Relaxed structures from a DFT study of interstitial B at the 1/2⟨110⟩ 60° dislocation in Al (Fm-3m)

They can include metastable forms and reference structures, such as a clean host or a free molecule. Learned potentials proposed many of the starting structures, and made any amorphous part.

The defect in the dipole's cell (Al630B), relaxed in PBEsol with the first 420 atoms held:
631
Lattice="43.3893 0 -0.7098 1.2841 27.7781 0.7352 0 0 8.5178" pbc="T T T"
Al 20.826 1.059 -0.305
Al 42.283 10.453 -0.291
Al 39.009 12.646 -0.262
Al 22.583 3.271 -0.233
Al 24.313 5.518 -0.17
Al 40.767 8.048 -0.192
Al 37.442 10.248 -0.186
Al 37.671 3.33 -0.068
Al 29.294 5.449 -0.14
Al 34.268 5.519 -0.109
Al 39.254 5.678 -0.104
Al 26.018 7.792 -0.125
Al 30.944 7.769 -0.119
Al 21.109 7.94 -0.125
Al 35.867 7.873 -0.133
Al 22.811 10.21 -0.08
Al 41.154 1.187 -0.003
Al 42.734 3.523 -0.03
Al 2.209 8.272 0.344
Al 3.698 10.674 0.251
Al 0.896 5.864 0.652
Al 2.873 1.386 0.794
Al 4.491 3.717 0.83
Al 44.328 24.488 0.819
Al 40.845 26.63 0.753
Al 42.745 22.14 0.854
Al 8.019 1.49 0.991
Al 42.991 15.171 1.014
Al 18.273 1.177 1.109
Al 13.153 1.408 1.09
Al 9.747 3.768 1.118
Al 6.125 5.994 1.135
Al 41.42 12.756 1.096
Al 20.053 3.373 1.179
Al 14.944 3.61 1.175
Al 21.814 5.596 1.242
Al 43.195 8.152 1.166
Al 39.868 10.345 1.187
Al 35.153 3.246 1.332
Al 26.805 5.466 1.262
Al 31.78 5.468 1.298
Al 36.758 5.592 1.316
Al 16.768 5.804 1.251
Al 41.759 5.77 1.322
Al 11.492 6.012 1.274
Al 28.48 7.762 1.299
Al 33.406 7.808 1.298
Al 23.559 7.853 1.292
Al 18.676 8.045 1.302
Al 38.322 7.954 1.264
Al 13.914 8.303 1.338
Al 25.244 10.131 1.331
Al 35.008 10.167 1.269
Al 38.609 1.086 1.392
Al 40.196 3.424 1.367
Al 9.278 8.399 1.398
Al 20.391 10.314 1.353
Al 15.6 10.571 1.396
Al 22.07 12.585 1.393
Al 17.28 12.84 1.433
Al 10.841 10.766 1.463
Al 12.485 13.056 1.479
Al 18.94 15.113 1.468
Al 14.131 15.335 1.505
Al 9.285 15.421 1.545
Al 15.8 17.611 1.541
Al 2.543 26.828 1.519
Al 4.59 8.361 1.597
Al 6.091 10.733 1.584
Al 7.673 13.087 1.55
Al 4.438 15.35 1.617
Al 1.169 17.57 1.647
Al 6.042 17.709 1.586
Al 10.927 17.733 1.557
Al 2.744 19.945 1.594
Al 17.502 19.881 1.586
Al 12.593 20.028 1.586
Al 7.667 20.05 1.58
Al 19.306 22.127 1.638
Al 4.342 22.299 1.57
Al 14.298 22.302 1.631
Al 9.317 22.37 1.6
Al 5.97 24.639 1.578
Al 7.621 26.969 1.622
Al 2.851 12.971 1.67
Al 16.026 24.549 1.694
Al 10.992 24.67 1.651
Al 12.698 26.944 1.728
Al 1.298 10.569 1.763
Al 17.784 26.762 1.766
Al 1.9 3.621 2.147
Al 0.314 1.288 2.159
Al 3.465 5.945 2.217
Al 41.802 24.394 2.223
Al 43.389 26.731 2.198
Al 5.437 1.463 2.298
Al 43.678 19.864 2.326
Al 7.12 3.751 2.441
Al 43.83 12.869 2.449
Al 42.132 17.473 2.403
Al 20.826 1.059 2.534
Al 15.714 1.298 2.523
Al 10.59 1.477 2.476
Al 42.283 10.453 2.548
Al 22.583 3.271 2.606
Al 17.508 3.488 2.596
Al 12.357 3.721 2.583
Al 40.767 8.048 2.648
Al 39.009 12.646 2.577
Al 29.294 5.449 2.7
Al 24.312 5.518 2.669
Al 34.268 5.519 2.73
Al 19.304 5.694 2.663
Al 39.254 5.678 2.736
Al 14.176 5.92 2.684
Al 8.78 6.023 2.666
Al 26.018 7.792 2.714
Al 30.943 7.769 2.72
Al 21.109 7.94 2.714
Al 35.867 7.873 2.706
Al 16.274 8.166 2.736
Al 37.442 10.248 2.653
Al 41.154 1.187 2.837
Al 37.671 3.33 2.771
Al 42.734 3.523 2.809
Al 11.592 8.408 2.785
Al 22.811 10.21 2.76
Al 17.988 10.436 2.791
Al 13.221 10.698 2.846
Al 19.672 12.708 2.832
Al 6.946 8.365 2.88
Al 8.466 10.761 2.934
Al 14.886 12.964 2.875
Al 10.078 13.096 2.929
Al 16.541 15.235 2.907
Al 11.711 15.399 2.942
Al 18.22 17.507 2.947
Al 5.264 13.044 3.023
Al 6.861 15.402 2.995
Al 3.602 17.651 3.031
Al 8.484 17.739 2.988
Al 13.367 17.689 2.969
Al 5.204 20.01 3.003
Al 15.051 19.967 3.008
Al 10.131 20.057 3.002
Al 1.852 22.226 2.984
Al 6.83 22.35 3.002
Al 11.806 22.353 3.037
Al 3.457 24.572 2.968
Al 8.481 24.676 3.034
Al 5.082 26.911 2.983
Al 3.698 10.674 3.091
Al 2.017 15.271 3.087
Al 16.796 22.224 3.058
Al 18.557 24.448 3.121
Al 13.506 24.626 3.097
Al 10.161 26.978 3.105
Al 2.209 8.272 3.184
Al 20.337 26.644 3.191
Al 15.237 26.868 3.173
Al 0.896 5.864 3.491
Al 2.873 1.386 3.633
Al 40.845 26.63 3.592
Al 4.491 3.717 3.669
Al 42.745 22.14 3.694
Al 44.328 24.488 3.658
Al 8.019 1.49 3.83
Al 18.273 1.177 3.948
Al 13.153 1.408 3.929
Al 41.42 12.756 3.935
Al 42.991 15.171 3.853
Al 20.053 3.373 4.018
Al 14.944 3.61 4.014
Al 9.747 3.768 3.958
Al 6.125 5.994 3.974
Al 43.195 8.152 4.005
Al 39.868 10.345 4.027
Al 26.805 5.466 4.102
Al 31.78 5.468 4.137
Al 21.814 5.596 4.082
Al 16.768 5.804 4.09
Al 11.492 6.012 4.114
Al 28.48 7.762 4.138
Al 33.406 7.808 4.137
Al 23.559 7.853 4.131
Al 18.676 8.045 4.142
Al 38.322 7.954 4.104
Al 35.008 10.167 4.108
Al 38.609 1.086 4.231
Al 35.153 3.246 4.171
Al 40.196 3.424 4.206
Al 36.758 5.592 4.155
Al 41.759 5.77 4.161
Al 13.914 8.303 4.177
Al 9.278 8.399 4.238
Al 25.244 10.131 4.17
Al 20.391 10.314 4.192
Al 15.6 10.571 4.235
Al 22.07 12.585 4.233
Al 10.841 10.766 4.302
Al 17.28 12.84 4.272
Al 12.485 13.056 4.318
Al 18.94 15.113 4.308
Al 14.131 15.335 4.344
Al 4.59 8.361 4.436
Al 6.091 10.733 4.423
Al 7.673 13.087 4.389
Al 9.285 15.421 4.384
Al 15.8 17.611 4.38
Al 6.042 17.709 4.425
Al 10.927 17.733 4.397
Al 2.744 19.945 4.433
Al 17.502 19.881 4.426
Al 12.593 20.028 4.425
Al 7.667 20.05 4.419
Al 4.342 22.299 4.409
Al 9.317 22.37 4.44
Al 5.97 24.639 4.417
Al 2.543 26.828 4.358
Al 2.851 12.971 4.509
Al 4.438 15.35 4.456
Al 1.169 17.57 4.487
Al 19.306 22.127 4.477
Al 14.298 22.302 4.47
Al 16.026 24.549 4.533
Al 10.992 24.67 4.49
Al 7.621 26.969 4.461
Al 1.298 10.569 4.602
Al 17.784 26.762 4.605
Al 12.698 26.944 4.567
Al 0.314 1.288 4.998
Al 1.9 3.621 4.986
Al 43.389 26.731 5.037
Al 5.437 1.463 5.137
Al 3.465 5.945 5.056
Al 41.802 24.394 5.062
Al 42.132 17.473 5.243
Al 43.678 19.864 5.165
Al 10.59 1.477 5.316
Al 7.12 3.751 5.281
Al 43.83 12.869 5.289
Al 20.826 1.059 5.374
Al 15.714 1.298 5.362
Al 22.583 3.271 5.445
Al 17.508 3.488 5.436
Al 12.357 3.721 5.422
Al 42.283 10.453 5.387
Al 39.009 12.646 5.417
Al 29.294 5.449 5.539
Al 24.312 5.518 5.508
Al 19.304 5.694 5.502
Al 14.176 5.92 5.523
Al 8.78 6.023 5.506
Al 35.867 7.873 5.545
Al 40.767 8.048 5.487
Al 37.442 10.248 5.493
Al 37.671 3.33 5.61
Al 42.734 3.523 5.648
Al 34.268 5.519 5.57
Al 39.254 5.678 5.575
Al 26.018 7.792 5.553
Al 30.944 7.769 5.56
Al 21.109 7.94 5.553
Al 16.274 8.166 5.576
Al 11.592 8.408 5.624
Al 22.811 10.21 5.599
Al 17.988 10.436 5.63
Al 41.154 1.187 5.676
Al 6.946 8.365 5.72
Al 13.221 10.698 5.685
Al 19.672 12.708 5.671
Al 14.886 12.964 5.714
Al 16.541 15.235 5.746
Al 8.466 10.761 5.773
Al 10.078 13.096 5.768
Al 6.861 15.402 5.835
Al 11.711 15.399 5.781
Al 18.22 17.507 5.787
Al 8.484 17.739 5.827
Al 13.367 17.689 5.809
Al 5.204 20.01 5.842
Al 15.051 19.967 5.847
Al 10.131 20.057 5.841
Al 1.852 22.226 5.823
Al 6.83 22.35 5.841
Al 3.457 24.572 5.807
Al 5.082 26.911 5.823
Al 3.698 10.674 5.93
Al 5.264 13.044 5.863
Al 2.017 15.271 5.926
Al 3.602 17.651 5.871
Al 16.796 22.224 5.897
Al 11.806 22.353 5.877
Al 13.506 24.626 5.936
Al 8.481 24.676 5.873
Al 10.161 26.978 5.945
Al 2.209 8.272 6.023
Al 18.557 24.448 5.96
Al 20.337 26.644 6.031
Al 15.237 26.868 6.012
Al 0.896 5.864 6.33
Al 40.845 26.63 6.432
Al 2.873 1.386 6.472
Al 4.491 3.717 6.508
Al 42.745 22.14 6.533
Al 44.328 24.488 6.497
Al 8.019 1.49 6.669
Al 42.991 15.171 6.692
Al 18.273 1.177 6.787
Al 13.153 1.408 6.769
Al 9.747 3.768 6.797
Al 6.125 5.994 6.814
Al 43.195 8.152 6.845
Al 41.42 12.756 6.775
Al 20.053 3.373 6.858
Al 14.944 3.61 6.853
Al 26.805 5.466 6.941
Al 21.814 5.596 6.921
Al 16.768 5.804 6.929
Al 38.322 7.954 6.943
Al 35.008 10.167 6.948
Al 39.868 10.345 6.866
Al 35.153 3.246 7.01
Al 40.196 3.424 7.046
Al 31.78 5.468 6.976
Al 36.758 5.592 6.995
Al 41.759 5.77 7
Al 11.493 6.012 6.953
Al 28.48 7.762 6.977
Al 33.406 7.808 6.976
Al 23.559 7.853 6.971
Al 18.676 8.045 6.981
Al 13.914 8.303 7.016
Al 25.244 10.131 7.01
Al 20.391 10.314 7.032
Al 38.609 1.086 7.071
Al 9.278 8.399 7.077
Al 15.6 10.571 7.074
Al 10.841 10.766 7.142
Al 22.07 12.585 7.072
Al 17.28 12.84 7.112
Al 18.94 15.113 7.147
Al 7.673 13.087 7.228
Al 12.485 13.056 7.157
Al 14.131 15.335 7.183
Al 9.285 15.421 7.223
Al 15.8 17.611 7.219
Al 10.927 17.733 7.236
Al 4.342 22.299 7.248
Al 2.543 26.828 7.197
Al 4.59 8.361 7.275
Al 6.091 10.733 7.262
Al 2.851 12.971 7.348
Al 4.438 15.35 7.295
Al 1.169 17.57 7.326
Al 6.042 17.709 7.265
Al 2.744 19.945 7.273
Al 17.502 19.881 7.265
Al 12.593 20.028 7.264
Al 7.667 20.05 7.258
Al 19.306 22.127 7.316
Al 14.298 22.302 7.31
Al 9.317 22.37 7.279
Al 5.97 24.639 7.256
Al 10.992 24.67 7.33
Al 7.621 26.969 7.301
Al 1.298 10.569 7.442
Al 16.026 24.549 7.372
Al 17.784 26.762 7.445
Al 12.698 26.944 7.406
Al 0.314 1.288 7.838
Al 1.9 3.621 7.826
Al 3.465 5.945 7.895
Al 41.802 24.394 7.901
Al 43.389 26.731 7.876
Al 5.437 1.463 7.977
Al 43.678 19.864 8.005
Al 7.12 3.751 8.12
Al 43.83 12.869 8.128
Al 42.132 17.473 8.082
Al 15.714 1.298 8.202
Al 10.59 1.477 8.155
Al 17.508 3.488 8.275
Al 12.357 3.721 8.262
Al 19.304 5.694 8.341
Al 8.78 6.023 8.345
Al 14.176 5.92 8.362
Al 16.274 8.166 8.415
Al 11.592 8.408 8.464
Al 17.988 10.436 8.47
Al 13.221 10.698 8.524
Al 19.672 12.708 8.511
Al 6.946 8.365 8.559
Al 8.466 10.761 8.613
Al 14.886 12.964 8.553
Al 10.078 13.096 8.607
Al 16.541 15.235 8.586
Al 11.711 15.399 8.621
Al 18.22 17.507 8.626
Al 13.367 17.689 8.648
Al 3.457 24.572 8.647
Al 5.264 13.044 8.702
Al 6.861 15.402 8.674
Al 3.602 17.651 8.71
Al 8.484 17.739 8.667
Al 5.204 20.01 8.681
Al 15.051 19.967 8.687
Al 10.131 20.057 8.68
Al 1.852 22.226 8.663
Al 16.796 22.224 8.737
Al 6.83 22.35 8.681
Al 11.806 22.353 8.716
Al 8.481 24.676 8.713
Al 5.082 26.911 8.662
Al 2.017 15.271 8.766
Al 18.557 24.448 8.8
Al 13.506 24.626 8.776
Al 10.161 26.978 8.784
Al 20.337 26.644 8.87
Al 15.237 26.868 8.852
Al 25.912 0.882 -0.262
Al 27.625 3.14 -0.167
Al 34.178 12.458 -0.174
Al 30.988 0.835 -0.102
Al 32.637 3.176 -0.095
Al 27.682 10.082 -0.102
Al 32.569 10.104 -0.133
Al 29.322 12.383 -0.102
Al 24.478 12.486 -0.051
Al 36.068 0.996 -0.037
Al 27.105 21.803 0.154
Al 28.848 24.031 0.314
Al 23.647 24.218 0.272
Al 25.444 26.425 0.368
Al 30.614 26.261 0.609
Al 35.75 26.445 0.738
Al 34.184 24.113 0.785
Al 39.283 24.3 0.811
Al 41.229 19.767 0.941
Al 32.711 21.786 0.882
Al 37.769 21.958 0.895
Al 39.715 17.368 1.034
Al 23.37 0.959 1.129
Al 38.171 14.954 1.127
Al 36.373 19.571 1.061
Al 25.108 3.196 1.208
Al 36.596 12.549 1.204
Al 33.357 14.749 1.236
Al 34.914 17.167 1.164
Al 28.462 0.813 1.252
Al 30.13 3.137 1.294
Al 30.127 10.073 1.303
Al 26.896 12.415 1.345
Al 31.751 12.404 1.284
Al 28.529 14.709 1.341
Al 30.133 17.024 1.308
Al 31.635 19.362 1.285
Al 33.522 0.904 1.363
Al 23.722 14.858 1.413
Al 25.389 17.127 1.429
Al 20.623 17.386 1.503
Al 27.026 19.408 1.457
Al 22.343 19.656 1.547
Al 29.885 21.777 1.533
Al 24.386 21.903 1.583
Al 26.218 24.117 1.692
Al 21.096 24.335 1.698
Al 28.004 26.356 1.812
Al 22.887 26.53 1.771
Al 33.169 26.329 2.113
Al 31.543 23.956 2.193
Al 36.745 24.212 2.229
Al 38.304 26.538 2.172
Al 35.244 21.88 2.303
Al 40.261 22.045 2.295
Al 38.791 19.671 2.406
Al 40.579 15.062 2.489
Al 37.306 17.264 2.514
Al 25.913 0.88 2.582
Al 35.762 14.849 2.599
Al 32.536 17.019 2.639
Al 33.967 19.498 2.593
Al 30.986 0.83 2.738
Al 27.626 3.139 2.672
Al 32.637 3.178 2.743
Al 27.681 10.083 2.737
Al 32.569 10.105 2.707
Al 29.321 12.383 2.735
Al 34.177 12.46 2.668
Al 30.938 14.703 2.712
Al 36.067 0.992 2.802
Al 24.477 12.485 2.789
Al 26.121 14.762 2.8
Al 27.763 17.04 2.796
Al 29.331 19.384 2.785
Al 21.332 14.981 2.863
Al 23.011 17.252 2.887
Al 24.709 19.525 2.933
Al 19.937 19.774 2.99
Al 26.946 21.807 2.973
Al 21.828 22.017 3.038
Al 28.798 24.085 3.118
Al 23.645 24.218 3.109
Al 25.447 26.423 3.207
Al 30.606 26.27 3.446
Al 34.149 24.087 3.627
Al 39.283 24.301 3.65
Al 35.741 26.434 3.575
Al 37.76 21.959 3.728
Al 41.229 19.766 3.779
Al 32.575 21.751 3.784
Al 39.713 17.369 3.872
Al 36.378 19.567 3.894
Al 23.374 0.956 3.97
Al 25.107 3.195 4.049
Al 36.595 12.547 4.043
Al 38.169 14.954 3.965
Al 34.916 17.145 3.995
Al 28.459 0.809 4.093
Al 30.13 3.132 4.132
Al 30.125 10.072 4.144
Al 31.75 12.402 4.126
Al 33.354 14.749 4.079
Al 31.669 19.249 4.094
Al 33.523 0.904 4.201
Al 26.896 12.415 4.184
Al 28.525 14.698 4.18
Al 30.127 17.008 4.156
Al 23.724 14.86 4.254
Al 25.387 17.133 4.266
Al 20.623 17.384 4.341
Al 27.051 19.419 4.305
Al 29.504 21.824 4.311
Al 22.34 19.654 4.385
Al 24.382 21.905 4.437
Al 26.212 24.111 4.545
Al 21.096 24.336 4.538
Al 22.893 26.528 4.613
Al 28.009 26.346 4.661
Al 33.17 26.331 4.95
Al 31.503 23.998 5.018
Al 38.303 26.535 5.008
Al 35.219 21.859 5.127
Al 40.26 22.046 5.132
Al 36.736 24.203 5.065
Al 38.79 19.671 5.247
Al 40.578 15.063 5.328
Al 25.916 0.878 5.423
Al 35.761 14.851 5.442
Al 37.312 17.256 5.351
Al 34.034 19.409 5.422
Al 27.625 3.138 5.51
Al 32.57 10.102 5.546
Al 34.178 12.456 5.506
Al 32.53 17.04 5.505
B 31.108 20.912 5.478
Al 30.989 0.831 5.575
Al 36.071 0.997 5.638
Al 32.638 3.176 5.581
Al 27.682 10.084 5.576
Al 29.324 12.385 5.577
Al 24.478 12.485 5.629
Al 30.938 14.716 5.555
Al 26.123 14.763 5.639
Al 27.76 17.039 5.636
Al 29.359 19.389 5.643
Al 21.332 14.981 5.701
Al 23.01 17.253 5.727
Al 24.71 19.524 5.766
Al 19.935 19.774 5.83
Al 27.039 21.805 5.842
Al 21.823 22.018 5.879
Al 28.794 24.051 5.983
Al 23.653 24.216 5.954
Al 25.451 26.418 6.051
Al 30.603 26.28 6.293
Al 35.759 26.452 6.415
Al 34.196 24.135 6.452
Al 39.281 24.301 6.487
Al 41.229 19.767 6.619
Al 32.804 21.794 6.607
Al 37.764 21.96 6.56
Al 39.713 17.371 6.712
Al 36.391 19.565 6.741
Al 23.373 0.959 6.806
Al 38.169 14.954 6.805
Al 34.918 17.143 6.848
Al 28.459 0.809 6.935
Al 25.108 3.197 6.886
Al 36.596 12.548 6.883
Al 33.355 14.746 6.919
Al 33.524 0.908 7.042
Al 30.13 3.134 6.971
Al 30.126 10.072 6.983
Al 26.897 12.417 7.023
Al 31.749 12.401 6.962
Al 28.529 14.705 7.02
Al 30.134 17.032 6.994
Al 31.665 19.325 6.974
Al 23.724 14.858 7.093
Al 25.385 17.125 7.108
Al 27.034 19.406 7.131
Al 20.624 17.384 7.18
Al 22.339 19.653 7.223
Al 29.88 21.827 7.181
Al 24.396 21.9 7.275
Al 26.229 24.097 7.39
Al 21.094 24.337 7.377
Al 28.013 26.336 7.506
Al 22.892 26.528 7.451
Al 33.18 26.341 7.79
Al 38.31 26.542 7.849
Al 31.586 23.973 7.86
Al 36.757 24.222 7.905
Al 35.3 21.877 7.99
Al 40.257 22.047 7.97
Al 38.795 19.672 8.091
Al 40.579 15.063 8.167
Al 37.309 17.263 8.195
Al 35.763 14.851 8.286
Al 32.532 17.037 8.344
Al 33.984 19.482 8.255
Al 30.938 14.706 8.39
Al 26.124 14.764 8.48
Al 21.331 14.981 8.54
Al 27.768 17.05 8.471
Al 29.331 19.441 8.477
Al 23.01 17.251 8.567
Al 24.703 19.518 8.605
Al 19.936 19.774 8.67
Al 21.824 22.016 8.714
